Relaxed point defects in Pd39Ca4La6IrAl10 (Pmm2)

Each is one defect in a periodic cell, named by the atoms that it adds and removes. Nearby atoms may have rearranged, and its site needn't be the most stable one. Unless it was free, the lattice is the bulk crystal's, which may come from another functional.

One interstitial B atom (Al20BCa8Ir2La12Pd78), relaxed in r2SCAN with the lattice free:
121
Lattice="0 8.356 0 0 0 11.5382 20.8714 -20.8901 0" pbc="T T T"
Pd 20.866 -20.842 0.003
Pd 18.798 -18.81 0.002
Pd 20.866 -16.778 0.003
Pd 14.649 -14.632 0.004
Pd 18.744 -14.632 0.001
B 20.866 -14.632 0.006
Pd 12.54 -12.546 0.009
Pd 14.635 -10.454 0.005
Pd 12.54 -8.362 0.009
Pd 10.429 -6.276 0.012
Pd 8.321 -4.184 0.009
Pd 2.116 -2.098 0.001
Pd 6.211 -2.098 0.004
Pd 10.432 -2.098 0.012
Pd 8.321 -0.012 0.009
Pd 2.063 2.08 0.002
Pd 6.226 2.08 0.005
Ca 18.823 -16.754 2.047
La 14.705 -12.545 2.032
Ca 18.823 -12.51 2.047
La 14.705 -8.363 2.032
La 6.156 -4.185 2.032
Ca 2.038 0.024 2.047
La 6.156 -0.011 2.032
Ca 2.038 4.137 2.047
Pd 20.866 -18.81 2.104
Pd 16.779 -14.632 2.115
Pd 20.866 -14.632 2.149
Pd 12.551 -10.454 2.125
Pd 16.754 -10.454 2.108
La 10.43 -8.365 2.096
Pd 8.31 -6.276 2.125
Pd 12.552 -6.276 2.125
La 10.43 -4.187 2.096
Pd 4.081 -2.098 2.115
Pd 8.309 -2.098 2.125
Pd 4.107 2.08 2.108
Pd 20.866 -16.723 4.236
Pd 18.807 -14.632 4.238
Pd 12.565 -12.543 4.248
Pd 20.866 -12.541 4.236
Pd 12.565 -8.365 4.248
Pd 8.295 -4.187 4.248
Pd 8.295 -0.009 4.248
Pd 2.054 6.258 4.238
Pd 18.803 -18.81 4.252
Pd 16.757 -16.721 4.263
Pd 14.65 -14.632 4.276
Pd 16.757 -12.543 4.263
Pd 14.646 -10.454 4.276
Ir 10.431 -6.276 4.307
Pd 6.211 -2.098 4.276
Ir 10.43 -2.098 4.307
Pd 4.104 -0.009 4.263
Pd 2.058 2.08 4.252
Pd 6.215 2.08 4.276
Pd 4.104 4.17 4.263
Al 12.512 -10.454 5.743
Al 10.43 -8.365 5.709
Al 8.349 -6.276 5.743
Al 12.514 -6.276 5.743
Al 10.43 -4.187 5.709
Al 8.347 -2.098 5.743
Al 20.866 -18.81 5.771
Al 18.829 -16.717 5.776
Al 16.743 -14.632 5.783
Al 20.866 -14.632 5.771
Al 14.663 -12.543 5.771
Al 18.829 -12.547 5.776
Al 16.738 -10.454 5.783
Al 14.663 -8.365 5.771
Al 6.198 -4.187 5.771
Al 4.117 -2.098 5.783
Al 2.031 -0.013 5.776
Al 6.198 -0.009 5.771
Al 4.122 2.08 5.783
Al 2.031 4.173 5.776
Pd 18.809 -18.81 7.298
Pd 16.747 -16.72 7.287
Pd 20.866 -16.723 7.315
Pd 18.812 -14.632 7.314
Pd 16.747 -12.544 7.287
Pd 20.866 -12.542 7.315
Pd 14.61 -10.454 7.263
Pd 12.525 -8.365 7.273
Pd 10.431 -6.276 7.3
Pd 14.614 -6.276 7.263
Pd 8.335 -4.187 7.273
Pd 12.525 -4.187 7.273
Pd 6.246 -2.098 7.263
Pd 10.43 -2.098 7.3
Pd 4.114 -0.01 7.287
Pd 8.335 -0.009 7.273
Pd 2.052 2.08 7.298
Pd 6.251 2.08 7.263
Pd 4.114 4.17 7.287
Pd 2.048 6.258 7.314
Pd 20.866 -18.81 9.443
Pd 16.768 -14.632 9.427
Pd 20.866 -14.632 9.4
Pd 12.541 -10.454 9.437
Pd 16.742 -10.454 9.433
Pd 8.32 -6.276 9.437
Pd 12.542 -6.276 9.436
Pd 4.093 -2.098 9.427
Pd 8.319 -2.098 9.436
Pd 4.119 2.08 9.433
Ca 18.82 -16.754 9.499
La 14.687 -12.545 9.51
Ca 18.82 -12.51 9.499
La 10.43 -8.365 9.505
La 14.687 -8.363 9.51
La 6.174 -4.185 9.51
La 10.43 -4.187 9.505
Ca 2.04 0.024 9.499
La 6.174 -0.011 9.51
Ca 2.04 4.136 9.499
Pd 16.761 -16.729 11.537
Pd 16.761 -12.535 11.537
Pd 4.1 -0.001 11.537
Pd 4.1 4.161 11.537
